Relaxed structures from a DFT study of an N vacancy near the interface of pseudomorphic Al0.25Ga0.75N on GaN(0001)

They can include metastable forms and reference structures, such as a clean host or a free molecule. Learned potentials proposed many of the starting structures, and made any amorphous part.

A periodic cell (Al20Ga140N159, charge -4, net moment 1 μB), relaxed in r2SCAN:
319
Lattice="12.7344 0 0 0 11.0283 0 0 0 25.7721" pbc="T T T"
N 6.375 7.377 0.643
N 0.002 1.854 0.715
N 3.181 1.863 0.662
N 6.37 1.857 0.702
N 9.556 1.854 0.661
N 1.593 4.612 0.717
N 4.784 4.625 0.719
N 7.959 4.608 0.702
N 11.149 4.61 0.714
N 0.006 7.363 0.672
N 3.198 7.364 0.719
N 9.556 7.369 0.701
N 1.592 10.122 0.712
N 4.755 10.135 0.677
N 7.981 10.134 0.676
N 11.144 10.12 0.711
Ga 1.602 0.937 1.349
Ga 4.77 0.941 1.336
Ga 7.966 0.936 1.341
Ga 11.137 0.933 1.347
Ga 9.55 3.687 1.346
Ga 6.369 9.224 1.293
Ga 0.003 3.691 1.363
Ga 3.193 3.696 1.355
Ga 6.37 3.694 1.361
Ga 1.6 6.454 1.361
Ga 4.814 6.472 1.389
Ga 7.95 6.457 1.35
Ga 11.145 6.452 1.358
Ga 0.001 9.195 1.351
Ga 3.187 9.201 1.357
Ga 9.548 9.2 1.357
N 6.362 9.306 3.182
N 1.596 0.931 3.298
N 7.968 0.949 3.286
N 11.142 0.922 3.296
N 4.762 0.962 3.276
N 0.005 3.685 3.308
N 3.193 3.706 3.299
N 6.367 3.691 3.297
N 9.559 3.683 3.288
N 7.957 6.445 3.272
N 11.143 6.448 3.307
N 1.607 6.453 3.309
N 4.835 6.485 3.334
N -0.001 9.195 3.298
N 3.18 9.198 3.294
N 9.544 9.193 3.297
Ga -0.001 1.841 3.941
Ga 9.55 1.85 3.945
Ga 3.185 1.868 3.946
Ga 6.365 1.856 3.934
Ga 1.6 4.613 3.946
Ga 7.958 4.619 3.939
Ga 11.14 4.605 3.942
Ga 1.596 10.112 3.943
Ga 4.773 10.142 3.911
Ga 7.943 10.127 3.928
Ga 11.131 10.104 3.941
Ga 4.795 4.644 3.963
Ga 9.515 7.347 3.967
Ga 0.004 7.356 3.954
Ga 3.229 7.359 3.978
Ga 6.427 7.516 4.112
N 6.357 1.825 5.884
N 9.555 1.802 5.893
N 12.725 1.825 5.893
N 3.16 1.857 5.894
N 7.988 4.489 5.872
N 1.583 4.595 5.896
N 4.769 4.584 5.899
N 11.143 4.581 5.894
N 3.237 7.32 5.918
N 9.464 7.302 5.915
N 12.722 7.331 5.902
N 1.575 10.093 5.893
N 7.927 10.097 5.876
N 11.12 10.075 5.892
N 4.705 10.175 5.85
Ga 6.255 9.004 6.311
Ga 1.591 0.905 6.52
Ga 4.76 0.929 6.519
Ga 7.938 0.886 6.516
Ga 11.134 0.885 6.522
Ga 9.559 3.642 6.527
Ga -0.001 3.671 6.527
Ga 3.188 3.696 6.528
Ga 6.362 3.667 6.518
Ga 1.624 6.435 6.527
Ga 7.689 6.352 6.513
Ga 11.09 6.425 6.526
Ga 9.492 9.148 6.512
Ga 3.198 9.163 6.512
Ga 12.72 9.17 6.524
Ga 5.052 6.473 6.614
N 6.364 9.152 8.418
N 1.585 0.904 8.48
N 4.77 0.905 8.48
N 7.954 0.901 8.478
N 11.141 0.9 8.481
N 3.175 3.658 8.491
N 6.363 3.655 8.491
N 9.553 3.651 8.488
N 12.732 3.662 8.488
N 1.582 6.42 8.488
N 7.974 6.404 8.534
N 11.14 6.417 8.486
N 3.175 9.176 8.482
N 9.546 9.172 8.48
N 12.728 9.176 8.484
N 4.743 6.399 8.597
Ga 3.18 1.82 9.108
Ga 6.364 1.818 9.109
Ga 9.543 1.815 9.107
Ga 12.729 1.822 9.11
Ga 1.592 4.586 9.116
Ga 4.769 4.57 9.135
Ga 7.959 4.578 9.119
Ga 11.135 4.582 9.114
Ga 3.174 7.337 9.124
Ga 6.366 7.332 9.102
Ga 9.541 7.33 9.109
Ga 12.727 7.336 9.106
Ga 1.589 10.094 9.107
Ga 4.795 10.076 9.073
Ga 7.929 10.075 9.073
Ga 11.131 10.089 9.107
N 3.178 1.823 11.07
N 6.364 1.818 11.075
N 9.548 1.822 11.069
N 12.73 1.824 11.074
N 1.591 4.585 11.081
N 4.77 4.569 11.102
N 7.958 4.574 11.089
N 11.137 4.584 11.078
N 3.168 7.344 11.095
N 6.367 7.343 11.084
N 9.554 7.34 11.084
N 12.729 7.34 11.07
N 1.583 10.101 11.073
N 4.776 10.096 11.057
N 7.951 10.096 11.059
N 11.141 10.099 11.072
Ga 1.589 0.907 11.704
Ga 4.771 0.9 11.697
Ga 7.957 0.899 11.697
Ga 11.137 0.906 11.704
Ga 3.178 3.658 11.713
Ga 6.366 3.656 11.704
Ga 9.548 3.659 11.708
Ga 12.731 3.665 11.695
Ga 1.584 6.425 11.712
Ga 4.773 6.423 11.693
Ga 7.955 6.422 11.697
Ga 11.14 6.425 11.708
Ga 3.183 9.184 11.691
Ga 6.364 9.176 11.697
Ga 9.543 9.18 11.688
Ga 12.73 9.176 11.703
N 12.733 3.667 13.649
N 3.182 9.186 13.649
N 9.549 9.184 13.647
N 1.62 0.929 13.672
N 4.741 0.929 13.669
N 7.989 0.928 13.669
N 11.11 0.929 13.672
N 3.179 3.63 13.68
N 9.552 3.63 13.676
N 6.367 3.665 13.658
N 1.556 6.443 13.679
N 4.804 6.443 13.671
N 7.928 6.442 13.673
N 11.174 6.442 13.676
N 6.365 9.149 13.671
N 12.733 9.146 13.672
Al 3.182 1.829 14.27
Ga 6.366 1.828 14.281
Al 9.548 1.829 14.268
Ga 12.732 1.831 14.283
Ga 1.588 4.587 14.286
Ga 4.774 4.588 14.28
Ga 7.958 4.588 14.282
Ga 11.142 4.587 14.284
Ga 3.183 7.346 14.278
Al 6.365 7.345 14.262
Ga 9.548 7.346 14.279
Al 12.732 7.345 14.272
Ga 1.591 10.101 14.282
Ga 4.774 10.102 14.281
Ga 7.957 10.101 14.28
Ga 11.139 10.101 14.28
N 3.182 1.834 16.167
N 9.55 1.834 16.166
N 6.365 1.87 16.244
N 12.733 1.872 16.245
N 1.558 4.574 16.247
N 4.805 4.574 16.244
N 7.927 4.574 16.245
N 11.173 4.574 16.246
N 6.366 7.349 16.162
N 3.182 7.386 16.243
N 9.55 7.386 16.243
N 12.733 7.35 16.168
N 1.621 10.089 16.244
N 4.742 10.088 16.244
N 7.989 10.088 16.244
N 11.11 10.089 16.244
Ga 1.597 0.92 16.844
Ga 4.768 0.92 16.844
Ga 7.964 0.92 16.843
Ga 11.135 0.92 16.843
Al -0.001 3.674 16.842
Ga 3.183 3.666 16.843
Al 6.366 3.674 16.837
Ga 9.55 3.666 16.843
Ga 1.585 6.435 16.844
Ga 4.781 6.435 16.84
Ga 7.951 6.435 16.841
Ga 11.148 6.435 16.844
Al 3.182 9.188 16.838
Ga 6.366 9.18 16.841
Al 9.55 9.188 16.838
Ga 12.733 9.181 16.844
N 0.001 3.678 18.734
N 6.368 3.679 18.729
N 3.183 9.192 18.731
N 9.552 9.192 18.73
N 1.626 0.941 18.804
N 4.741 0.941 18.804
N 7.994 0.941 18.802
N 11.11 0.941 18.803
N 3.184 3.64 18.803
N 9.552 3.639 18.803
N 1.558 6.454 18.804
N 4.81 6.455 18.801
N 7.926 6.455 18.801
N 11.178 6.454 18.803
N 0.001 9.153 18.804
N 6.368 9.153 18.801
Ga 0.001 1.848 19.41
Al 3.183 1.842 19.407
Ga 6.368 1.849 19.404
Al 9.552 1.841 19.405
Ga 1.586 4.594 19.41
Ga 4.782 4.595 19.405
Ga 7.953 4.594 19.405
Ga 11.15 4.594 19.409
Al 0.001 7.355 19.407
Ga 3.184 7.361 19.406
Al 6.368 7.355 19.404
Ga 9.552 7.361 19.405
Ga 1.598 10.108 19.408
Ga 4.769 10.108 19.405
Ga 7.966 10.108 19.404
Ga 11.138 10.108 19.407
N 3.182 1.848 21.293
N 9.554 1.846 21.291
N 0.002 7.359 21.294
N 6.368 7.359 21.289
N 0.001 1.885 21.367
N 6.368 1.886 21.36
N 1.559 4.584 21.368
N 4.809 4.583 21.362
N 7.927 4.582 21.363
N 11.179 4.583 21.366
N 3.184 7.397 21.362
N 9.554 7.397 21.361
N 1.625 10.098 21.365
N 4.741 10.098 21.362
N 7.995 10.098 21.361
N 11.112 10.098 21.363
Ga 1.6 0.931 21.975
Ga 4.769 0.934 21.967
Ga 7.967 0.934 21.966
Ga 11.137 0.93 21.974
Al 0.002 3.684 21.977
Ga 3.185 3.678 21.976
Al 6.367 3.686 21.972
Ga 9.553 3.676 21.973
Ga 1.587 6.445 21.978
Ga 4.783 6.445 21.971
Ga 7.954 6.445 21.969
Ga 11.152 6.445 21.974
Ga 0.001 9.189 21.975
Al 3.183 9.196 21.97
Ga 6.368 9.19 21.966
Al 9.554 9.197 21.967
N 11.11 0.95 23.927
N 1.63 0.951 23.927
N 4.74 0.959 23.916
N 7.998 0.958 23.914
N 9.556 3.648 23.924
N 0.004 3.687 23.866
N 3.188 3.652 23.929
N 6.367 3.691 23.858
N 1.561 6.466 23.931
N 4.814 6.467 23.919
N 7.928 6.466 23.918
N 11.184 6.464 23.925
N 0.003 9.158 23.928
N 3.18 9.197 23.855
N 6.37 9.165 23.915
N 9.559 9.2 23.85
Ga 0.002 1.854 24.541
Al 3.185 1.855 24.545
Ga 6.37 1.858 24.532
Al 9.554 1.851 24.543
Ga 1.591 4.606 24.544
Ga 4.784 4.612 24.547
Ga 7.957 4.605 24.535
Ga 11.15 4.606 24.541
Ga 3.192 7.367 24.546
Al 6.371 7.366 24.536
Ga 9.555 7.369 24.534
Ga 1.598 10.117 24.539
Ga 4.766 10.124 24.518
Ga 7.973 10.124 24.517
Ga 11.14 10.116 24.539
Al 0.004 7.362 24.552

A periodic cell (Al20Ga140N159, charge -3), relaxed in r2SCAN:
319
Lattice="12.7344 0 0 0 11.0283 0 0 0 25.7721" pbc="T T T"
N 3.176 1.868 0.66
N 6.365 1.867 0.7
N 9.555 1.869 0.66
N 12.732 1.861 0.714
N 1.586 4.619 0.718
N 4.778 4.629 0.72
N 7.952 4.632 0.723
N 11.143 4.619 0.718
N 3.189 7.371 0.718
N 6.364 7.388 0.651
N 9.539 7.37 0.721
N 12.732 7.368 0.676
N 1.589 10.127 0.711
N 4.75 10.145 0.676
N 7.981 10.145 0.675
N 11.141 10.127 0.711
Ga 1.597 0.942 1.343
Ga 11.134 0.942 1.343
Ga 4.765 0.951 1.329
Ga 7.966 0.951 1.328
Ga 3.184 3.699 1.347
Ga 9.545 3.7 1.347
Ga 6.365 9.241 1.276
Ga 12.732 9.202 1.347
Ga 6.365 3.701 1.358
Ga 12.732 3.697 1.361
Ga 1.593 6.46 1.361
Ga 4.8 6.475 1.377
Ga 7.926 6.478 1.381
Ga 11.138 6.46 1.361
Ga 3.183 9.207 1.353
Ga 9.547 9.207 1.352
N 6.367 9.337 3.17
N 1.593 0.932 3.294
N 11.138 0.933 3.294
N 4.761 0.969 3.274
N 7.973 0.971 3.273
N 3.185 3.706 3.293
N 6.366 3.698 3.297
N 9.545 3.709 3.294
N 12.732 3.692 3.308
N 1.603 6.458 3.316
N 4.826 6.485 3.332
N 7.899 6.49 3.337
N 11.127 6.458 3.315
N -0.001 9.199 3.297
N 3.184 9.199 3.297
N 9.55 9.2 3.296
Ga -0.001 1.846 3.938
Ga 3.179 1.867 3.94
Ga 6.366 1.86 3.925
Ga 9.553 1.87 3.94
Ga 1.595 4.614 3.944
Ga 4.785 4.631 3.946
Ga 7.944 4.634 3.949
Ga 11.137 4.614 3.944
Ga 1.595 10.114 3.937
Ga 11.137 10.115 3.937
Ga 4.769 10.156 3.901
Ga 7.966 10.158 3.898
Ga 3.224 7.36 3.976
Ga 9.507 7.361 3.977
Ga 12.732 7.362 3.953
Ga 6.357 7.575 4.071
N 7.989 10.138 5.848
N -0.001 1.824 5.891
N 3.17 1.822 5.889
N 6.367 1.809 5.876
N 9.564 1.828 5.888
N 4.762 4.516 5.883
N 7.969 4.525 5.887
N 1.591 4.587 5.895
N 11.143 4.589 5.895
N 0 7.328 5.904
N 3.306 7.3 5.928
N 9.428 7.302 5.929
N 1.597 10.076 5.889
N 4.754 10.132 5.852
N 11.137 10.078 5.889
Ga 6.377 9.072 6.255
Ga 1.592 0.891 6.521
Ga 4.775 0.906 6.516
Ga 7.962 0.909 6.516
Ga 11.14 0.893 6.521
Ga 6.367 3.636 6.522
Ga 3.175 3.656 6.53
Ga 9.557 3.662 6.53
Ga 12.733 3.67 6.528
Ga 1.645 6.426 6.529
Ga 11.09 6.427 6.53
Ga 0 9.168 6.526
Ga 3.216 9.154 6.513
Ga 9.52 9.155 6.514
Ga 5.038 6.334 6.594
Ga 7.695 6.345 6.608
N 6.368 9.118 8.348
N 1.589 0.895 8.478
N 4.778 0.891 8.473
N 7.957 0.891 8.473
N 11.144 0.895 8.478
N 3.18 3.646 8.489
N 6.367 3.645 8.49
N 9.554 3.646 8.489
N -0.001 3.657 8.487
N 1.591 6.412 8.484
N 11.143 6.413 8.485
N 0 9.17 8.483
N 3.182 9.165 8.476
N 9.552 9.165 8.476
N 4.755 6.391 8.559
N 7.98 6.39 8.569
Ga -0.001 1.816 9.112
Ga 3.185 1.807 9.11
Ga 6.367 1.807 9.112
Ga 9.549 1.807 9.11
Ga 1.595 4.576 9.118
Ga 4.772 4.558 9.137
Ga 7.963 4.556 9.141
Ga 11.138 4.576 9.118
Ga 0 7.33 9.107
Ga 3.181 7.328 9.119
Ga 6.367 7.321 9.112
Ga 9.554 7.328 9.122
Ga 1.596 10.086 9.109
Ga 4.805 10.06 9.057
Ga 7.93 10.06 9.057
Ga 11.138 10.086 9.11
N 4.785 10.084 11.041
N 7.947 10.085 11.04
N -0.001 1.818 11.073
N 3.183 1.815 11.068
N 6.366 1.812 11.073
N 9.55 1.815 11.068
N 1.594 4.579 11.079
N 4.772 4.566 11.095
N 7.959 4.565 11.099
N 11.138 4.579 11.079
N -0.001 7.333 11.068
N 3.176 7.334 11.085
N 6.365 7.338 11.08
N 9.556 7.335 11.087
N 1.589 10.093 11.071
N 11.143 10.093 11.071
Ga 1.592 0.9 11.706
Ga 4.774 0.889 11.695
Ga 7.958 0.89 11.694
Ga 11.14 0.901 11.707
Ga 6.365 3.648 11.71
Ga -0.001 3.659 11.698
Ga 3.18 3.651 11.714
Ga 9.552 3.65 11.715
Ga 1.588 6.418 11.712
Ga 4.774 6.416 11.703
Ga 7.957 6.416 11.703
Ga 11.145 6.418 11.712
Ga -0.001 9.17 11.704
Ga 3.189 9.176 11.687
Ga 6.366 9.17 11.703
Ga 9.543 9.176 11.687
N 3.185 9.181 13.643
N 9.548 9.181 13.644
N 1.622 0.925 13.672
N 4.743 0.922 13.665
N 7.99 0.922 13.665
N 11.111 0.925 13.672
N 3.181 3.626 13.678
N 9.553 3.625 13.679
N 0 3.664 13.65
N 6.366 3.66 13.659
N 1.559 6.439 13.677
N 4.806 6.438 13.673
N 7.927 6.438 13.674
N 11.175 6.439 13.678
N 0 9.142 13.671
N 6.367 9.144 13.671
Ga -0.001 1.827 14.284
Al 3.183 1.824 14.27
Ga 6.366 1.821 14.282
Al 9.549 1.824 14.271
Ga 1.59 4.583 14.287
Ga 4.774 4.583 14.284
Ga 7.959 4.583 14.284
Ga 11.143 4.583 14.287
Al -0.001 7.342 14.274
Ga 3.184 7.343 14.28
Al 6.366 7.341 14.267
Ga 9.549 7.343 14.28
Ga 1.593 10.097 14.281
Ga 4.775 10.097 14.283
Ga 7.958 10.098 14.283
Ga 11.14 10.097 14.281
N 3.183 1.832 16.167
N 9.549 1.832 16.167
N 6.365 1.868 16.244
N 12.733 1.87 16.245
N 1.558 4.572 16.247
N 4.804 4.572 16.246
N 7.927 4.572 16.246
N 11.173 4.572 16.247
N 6.365 7.348 16.165
N 12.733 7.348 16.169
N 3.182 7.385 16.243
N 9.55 7.385 16.243
N 1.622 10.086 16.243
N 4.742 10.086 16.244
N 7.989 10.086 16.245
N 11.11 10.086 16.243
Ga 1.597 0.918 16.844
Ga 4.768 0.918 16.845
Ga 7.964 0.918 16.846
Ga 11.135 0.918 16.845
Ga 3.182 3.664 16.845
Al 6.366 3.672 16.839
Ga 9.549 3.664 16.845
Al 12.733 3.672 16.844
Ga 1.584 6.433 16.845
Ga 4.78 6.433 16.843
Ga 7.951 6.433 16.843
Ga 11.147 6.433 16.845
Al 3.182 9.186 16.84
Ga 6.366 9.178 16.844
Al 9.55 9.186 16.84
Ga 12.733 9.179 16.845
N 6.366 3.68 18.731
N 12.733 3.679 18.736
N 3.182 9.193 18.732
N 9.55 9.193 18.733
N 1.624 0.941 18.804
N 4.74 0.942 18.805
N 7.992 0.942 18.805
N 11.108 0.941 18.805
N 3.182 3.641 18.804
N 9.55 3.641 18.805
N 1.556 6.455 18.805
N 4.808 6.456 18.803
N 7.924 6.456 18.803
N 11.175 6.455 18.805
N -0.001 9.154 18.804
N 6.366 9.155 18.803
Ga -0.001 1.849 19.409
Al 3.181 1.843 19.406
Al 9.55 1.843 19.407
Ga 6.366 1.85 19.406
Ga 1.584 4.595 19.41
Ga 4.78 4.595 19.407
Ga 7.952 4.595 19.407
Ga 11.147 4.596 19.41
Ga 3.182 7.362 19.407
Al 6.366 7.356 19.405
Ga 9.55 7.362 19.407
Al 12.733 7.356 19.409
Ga 1.596 10.109 19.407
Ga 4.767 10.109 19.406
Ga 7.965 10.109 19.406
Ga 11.136 10.109 19.408
N 3.179 1.851 21.293
N 9.551 1.851 21.294
N 6.365 7.362 21.292
N 12.732 7.362 21.297
N 6.365 1.891 21.363
N 12.732 1.888 21.367
N 1.556 4.587 21.368
N 4.807 4.587 21.365
N 7.924 4.587 21.365
N 11.174 4.587 21.369
N 3.18 7.4 21.363
N 9.55 7.4 21.364
N 1.622 10.101 21.365
N 4.738 10.101 21.363
N 7.992 10.101 21.364
N 11.109 10.1 21.365
Ga 1.597 0.934 21.973
Ga 4.766 0.938 21.965
Ga 7.965 0.938 21.965
Ga 11.134 0.934 21.973
Ga 3.182 3.681 21.975
Al 6.366 3.691 21.974
Ga 9.548 3.682 21.976
Al 12.732 3.688 21.977
Ga 1.583 6.448 21.977
Ga 4.779 6.448 21.971
Ga 7.951 6.448 21.971
Ga 11.147 6.449 21.977
Al 3.179 9.199 21.969
Ga 6.365 9.194 21.967
Al 9.552 9.199 21.97
Ga 12.732 9.192 21.975
N 1.625 0.956 23.926
N 4.737 0.965 23.915
N 7.995 0.965 23.916
N 11.106 0.956 23.927
N 3.183 3.658 23.929
N 6.366 3.7 23.864
N 9.548 3.658 23.93
N 12.732 3.693 23.867
N 1.555 6.471 23.931
N 4.809 6.472 23.922
N 7.922 6.473 23.923
N 11.175 6.471 23.932
N 3.176 9.202 23.855
N 6.366 9.171 23.919
N 9.555 9.201 23.856
N 12.733 9.163 23.929
Al 3.18 1.86 24.541
Ga 6.365 1.865 24.527
Al 9.551 1.861 24.541
Ga 12.733 1.859 24.538
Ga 1.585 4.612 24.542
Ga 4.779 4.617 24.544
Ga 7.952 4.618 24.545
Ga 11.145 4.612 24.543
Ga 3.185 7.372 24.542
Al 6.365 7.372 24.537
Ga 9.545 7.372 24.544
Ga 1.594 10.122 24.536
Ga 4.76 10.131 24.513
Ga 7.971 10.131 24.513
Ga 11.137 10.122 24.536
Al 12.733 7.367 24.552

A periodic cell (Al20Ga140N159, charge -2, net moment 1 μB), relaxed in r2SCAN:
319
Lattice="12.7344 0 0 0 11.0283 0 0 0 25.7721" pbc="T T T"
N 3.177 1.869 0.661
N 6.366 1.867 0.7
N 9.555 1.869 0.661
N 12.733 1.86 0.714
N 1.587 4.619 0.719
N 4.778 4.63 0.722
N 7.953 4.631 0.723
N 11.144 4.619 0.719
N 3.191 7.37 0.72
N 6.365 7.388 0.652
N 9.54 7.369 0.721
N 12.733 7.368 0.677
N 1.59 10.127 0.712
N 4.75 10.145 0.676
N 7.982 10.145 0.676
N 11.142 10.127 0.712
Ga 1.597 0.941 1.343
Ga 11.134 0.941 1.343
Ga 4.765 0.951 1.329
Ga 7.966 0.951 1.328
Ga 3.185 3.699 1.347
Ga 9.546 3.7 1.347
Ga 6.366 9.241 1.277
Ga 12.733 9.202 1.348
Ga 6.366 3.701 1.358
Ga 12.733 3.697 1.361
Ga 1.593 6.459 1.361
Ga 4.802 6.476 1.379
Ga 7.928 6.477 1.38
Ga 11.138 6.46 1.361
Ga 3.184 9.207 1.353
Ga 9.548 9.207 1.352
N 6.367 9.337 3.172
N 1.593 0.933 3.295
N 11.138 0.933 3.295
N 4.76 0.97 3.275
N 7.972 0.971 3.274
N 3.185 3.707 3.294
N 6.366 3.698 3.297
N 9.546 3.709 3.295
N 12.733 3.692 3.309
N 1.604 6.458 3.317
N 4.83 6.487 3.336
N 7.901 6.489 3.337
N 11.128 6.458 3.316
N -0.001 9.199 3.298
N 3.184 9.199 3.297
N 9.549 9.2 3.297
Ga -0.001 1.846 3.938
Ga 3.179 1.868 3.94
Ga 6.366 1.859 3.925
Ga 9.553 1.869 3.94
Ga 1.595 4.614 3.944
Ga 4.786 4.631 3.947
Ga 7.944 4.632 3.948
Ga 11.137 4.614 3.944
Ga 1.595 10.114 3.937
Ga 11.137 10.115 3.937
Ga 4.768 10.157 3.9
Ga 7.966 10.159 3.899
Ga -0.001 7.362 3.953
Ga 3.225 7.36 3.976
Ga 9.507 7.361 3.977
Ga 6.364 7.576 4.069
N 7.988 10.139 5.85
N -0.001 1.823 5.892
N 3.169 1.822 5.89
N 6.367 1.809 5.877
N 9.565 1.827 5.889
N 4.761 4.516 5.885
N 7.969 4.521 5.886
N 1.59 4.587 5.896
N 11.142 4.589 5.896
N -0.001 7.327 5.905
N 3.305 7.3 5.929
N 9.427 7.301 5.929
N 1.596 10.076 5.89
N 4.751 10.133 5.852
N 11.137 10.077 5.89
Ga 6.373 9.079 6.253
Ga 1.592 0.891 6.521
Ga 4.774 0.907 6.516
Ga 7.961 0.91 6.516
Ga 11.14 0.893 6.521
Ga 6.366 3.635 6.522
Ga 3.174 3.656 6.531
Ga 9.557 3.661 6.53
Ga 12.733 3.67 6.528
Ga 1.644 6.425 6.53
Ga 11.089 6.427 6.53
Ga -0.001 9.168 6.527
Ga 3.215 9.154 6.514
Ga 9.519 9.155 6.514
Ga 5.034 6.332 6.599
Ga 7.696 6.339 6.604
N 6.367 9.118 8.348
N 1.589 0.895 8.479
N 4.777 0.891 8.474
N 7.956 0.891 8.474
N 11.144 0.895 8.478
N 3.179 3.646 8.49
N 6.366 3.645 8.491
N 9.553 3.646 8.489
N -0.001 3.657 8.487
N 1.59 6.412 8.485
N 11.142 6.413 8.485
N -0.001 9.17 8.483
N 3.181 9.165 8.476
N 9.552 9.165 8.476
N 4.754 6.391 8.562
N 7.978 6.391 8.565
Ga -0.001 1.816 9.112
Ga 3.184 1.806 9.11
Ga 6.366 1.807 9.112
Ga 9.548 1.807 9.11
Ga 1.594 4.576 9.118
Ga 4.771 4.557 9.138
Ga 7.961 4.557 9.139
Ga 11.138 4.576 9.118
Ga -0.001 7.33 9.107
Ga 3.18 7.327 9.12
Ga 6.366 7.321 9.112
Ga 9.553 7.328 9.12
Ga 1.595 10.086 9.109
Ga 4.803 10.06 9.056
Ga 7.93 10.06 9.056
Ga 11.138 10.086 9.109
N 4.785 10.084 11.04
N 7.947 10.085 11.04
N 3.182 1.815 11.069
N 6.366 1.812 11.073
N 9.55 1.815 11.069
N 12.733 1.818 11.073
N 1.593 4.579 11.079
N 4.772 4.566 11.097
N 7.959 4.566 11.098
N 11.138 4.579 11.079
N -0.001 7.333 11.068
N 3.176 7.335 11.086
N 6.365 7.338 11.079
N 9.556 7.335 11.086
N 1.589 10.093 11.071
N 11.143 10.093 11.071
Ga 1.591 0.9 11.706
Ga 4.774 0.89 11.694
Ga 7.958 0.89 11.694
Ga 11.14 0.901 11.706
Ga 6.366 3.648 11.71
Ga 3.18 3.651 11.714
Ga 9.552 3.651 11.714
Ga 12.733 3.659 11.698
Ga 1.588 6.418 11.712
Ga 4.774 6.416 11.702
Ga 7.957 6.416 11.702
Ga 11.144 6.418 11.712
Ga 3.189 9.176 11.686
Ga 6.366 9.17 11.703
Ga 9.543 9.176 11.686
Ga 12.733 9.17 11.704
N -0.001 3.664 13.65
N 3.185 9.181 13.643
N 9.547 9.181 13.643
N 1.621 0.925 13.671
N 4.742 0.922 13.665
N 7.99 0.922 13.664
N 11.111 0.925 13.671
N 3.18 3.626 13.678
N 9.552 3.626 13.678
N 6.366 3.66 13.659
N 1.558 6.439 13.677
N 4.805 6.438 13.672
N 7.927 6.438 13.673
N 11.174 6.439 13.677
N -0.001 9.142 13.67
N 6.366 9.145 13.67
Ga -0.001 1.827 14.284
Al 3.183 1.824 14.27
Ga 6.366 1.821 14.282
Al 9.549 1.824 14.27
Ga 1.589 4.583 14.286
Ga 4.774 4.584 14.284
Ga 7.958 4.583 14.284
Ga 11.143 4.583 14.287
Al -0.001 7.342 14.273
Ga 3.184 7.343 14.28
Al 6.366 7.341 14.267
Ga 9.549 7.343 14.28
Ga 1.592 10.097 14.28
Ga 4.774 10.098 14.283
Ga 7.958 10.098 14.283
Ga 11.14 10.097 14.281
N 3.183 1.832 16.167
N 9.549 1.832 16.167
N 6.366 1.867 16.243
N 12.733 1.87 16.244
N 1.559 4.572 16.246
N 4.804 4.572 16.244
N 7.927 4.572 16.244
N 11.173 4.572 16.246
N 6.366 7.348 16.165
N 12.733 7.348 16.169
N 3.182 7.385 16.242
N 9.55 7.385 16.242
N 1.622 10.086 16.242
N 4.743 10.086 16.243
N 7.989 10.087 16.244
N 11.11 10.086 16.242
Ga 1.597 0.918 16.844
Ga 4.768 0.918 16.845
Ga 7.964 0.918 16.845
Ga 11.135 0.918 16.844
Ga 3.182 3.665 16.845
Al 6.366 3.672 16.838
Ga 9.549 3.665 16.845
Al 12.733 3.672 16.843
Ga 1.585 6.433 16.845
Ga 4.78 6.433 16.843
Ga 7.952 6.433 16.843
Ga 11.147 6.433 16.845
Al 3.182 9.186 16.84
Ga 6.366 9.178 16.843
Al 9.55 9.186 16.84
Ga 12.733 9.179 16.844
N 6.366 3.68 18.731
N 12.733 3.679 18.736
N 3.182 9.193 18.732
N 9.55 9.193 18.732
N 1.624 0.941 18.803
N 4.74 0.942 18.804
N 7.992 0.942 18.804
N 11.108 0.941 18.803
N 3.182 3.641 18.803
N 9.55 3.641 18.803
N 1.557 6.455 18.804
N 4.808 6.456 18.802
N 7.925 6.456 18.802
N 11.175 6.455 18.804
N -0.001 9.154 18.803
N 6.366 9.155 18.802
Ga -0.001 1.849 19.409
Al 3.181 1.843 19.407
Al 9.551 1.843 19.407
Ga 6.366 1.85 19.406
Ga 1.585 4.596 19.41
Ga 4.78 4.596 19.407
Ga 7.952 4.595 19.407
Ga 11.147 4.596 19.41
Al -0.001 7.356 19.409
Ga 3.182 7.362 19.407
Al 6.366 7.356 19.405
Ga 9.55 7.362 19.407
Ga 1.596 10.11 19.408
Ga 4.768 10.109 19.406
Ga 7.964 10.109 19.406
Ga 11.136 10.109 19.408
N 3.18 1.851 21.294
N 9.552 1.851 21.294
N 6.366 7.362 21.292
N 12.733 7.362 21.297
N 6.366 1.891 21.362
N 12.733 1.888 21.367
N 1.557 4.587 21.368
N 4.807 4.587 21.364
N 7.925 4.587 21.364
N 11.175 4.587 21.368
N 3.181 7.399 21.363
N 9.55 7.399 21.363
N 1.622 10.101 21.364
N 4.739 10.101 21.363
N 7.993 10.101 21.363
N 11.11 10.101 21.364
Ga 1.597 0.934 21.973
Ga 4.766 0.938 21.965
Ga 7.965 0.938 21.966
Ga 11.135 0.934 21.973
Ga 3.182 3.682 21.975
Al 6.366 3.691 21.974
Ga 9.549 3.682 21.976
Al 12.733 3.688 21.977
Ga 1.584 6.448 21.977
Ga 4.78 6.448 21.971
Ga 7.951 6.448 21.971
Ga 11.148 6.449 21.978
Al 3.179 9.199 21.969
Ga 6.366 9.194 21.967
Al 9.552 9.199 21.97
Ga 12.733 9.192 21.975
N 1.625 0.956 23.926
N 4.737 0.965 23.915
N 7.995 0.965 23.915
N 11.106 0.955 23.926
N 3.183 3.658 23.93
N 6.366 3.7 23.865
N 9.549 3.658 23.93
N 12.733 3.693 23.867
N 1.556 6.471 23.932
N 4.809 6.473 23.923
N 7.922 6.473 23.923
N 11.176 6.471 23.932
N 3.176 9.202 23.856
N 6.366 9.172 23.919
N 9.555 9.201 23.857
N 12.733 9.164 23.929
Al 3.181 1.86 24.541
Ga 6.366 1.864 24.527
Al 9.551 1.86 24.541
Ga 12.733 1.859 24.538
Ga 1.586 4.612 24.543
Ga 4.779 4.618 24.545
Ga 7.953 4.618 24.545
Ga 11.146 4.612 24.543
Ga 3.186 7.372 24.543
Al 6.366 7.372 24.537
Ga 9.546 7.372 24.544
Ga 1.594 10.122 24.536
Ga 4.761 10.131 24.513
Ga 7.971 10.131 24.513
Ga 11.138 10.122 24.536
Al -0.001 7.367 24.553
